Relaxed point defects in BaHfS2Se (Pnma)

Each is one defect in a periodic cell, named by the atoms that it adds and removes. Nearby atoms may have rearranged, and its site needn't be the most stable one. Unless it was free, the lattice is the bulk crystal's, which may come from another functional.

Hf in place of one Ba atom (Ba11Hf13S24Se12, charge +1, atomic moments summing to 0.6 μB), loosely relaxed in r2SCAN:
60
Lattice="8.7469 3.917 0 -8.7469 7.834 0 0 -3.917 14.776" pbc="T T T"
S -2.883 4.914 0.12
S -2.868 8.796 0.112
S 6.082 4.883 0.427
Hf 1.554 0.902 0.82
Hf 1.598 8.806 0.843
Hf 1.55 4.938 0.854
Se -0.165 6.875 1.494
Se -0.151 2.946 1.551
Se -0.146 10.73 1.571
Ba -3.697 6.866 2.589
Ba 5.016 2.894 2.679
Ba -3.692 2.978 2.683
S 2.543 0.987 2.999
S -6.17 4.889 3.008
S 2.563 4.905 3.019
S -1.806 0.97 4.31
S -1.807 4.913 4.309
S -1.816 8.809 4.323
Ba 0.67 2.95 4.836
Ba 0.659 6.864 4.802
Ba 0.671 -0.984 4.851
Se -4.642 2.942 5.825
Se 4.094 2.953 5.819
Se -4.658 6.857 5.803
Hf -2.878 0.968 6.471
Hf 5.836 0.973 6.486
Hf -2.891 4.91 6.462
S 1.465 0.984 7.333
S -7.275 4.882 7.344
S 1.486 4.908 7.338
S 7.226 2.938 7.406
S -1.52 2.951 7.386
S -1.521 6.862 7.397
Hf 2.833 2.921 8.318
Hf -5.927 6.884 8.317
Hf 2.82 6.867 8.277
Se 4.609 4.882 8.949
Se 4.595 0.971 8.96
Se -4.146 4.917 8.951
Ba -0.679 0.984 9.878
Ba 8.026 0.982 9.92
Ba -0.684 4.889 9.855
S 1.684 -0.972 10.407
S 1.708 2.931 10.409
S 1.736 6.867 10.427
S -2.603 2.954 11.703
S 5.818 2.633 12.102
Ba 3.619 4.846 12.1
Ba -5.162 4.967 12.115
S -2.909 7.146 12.096
Se 0.199 0.988 13.13
Se 0.226 4.872 13.146
Se 0.206 -2.926 13.231
Hf 4.484 0.969 13.474
Hf -1.588 2.904 13.871
Hf -1.389 -0.823 14
Hf -1.408 6.684 13.994
S 3.031 -0.822 14.569
S 3.044 2.81 14.569
S -5.812 2.928 14.656
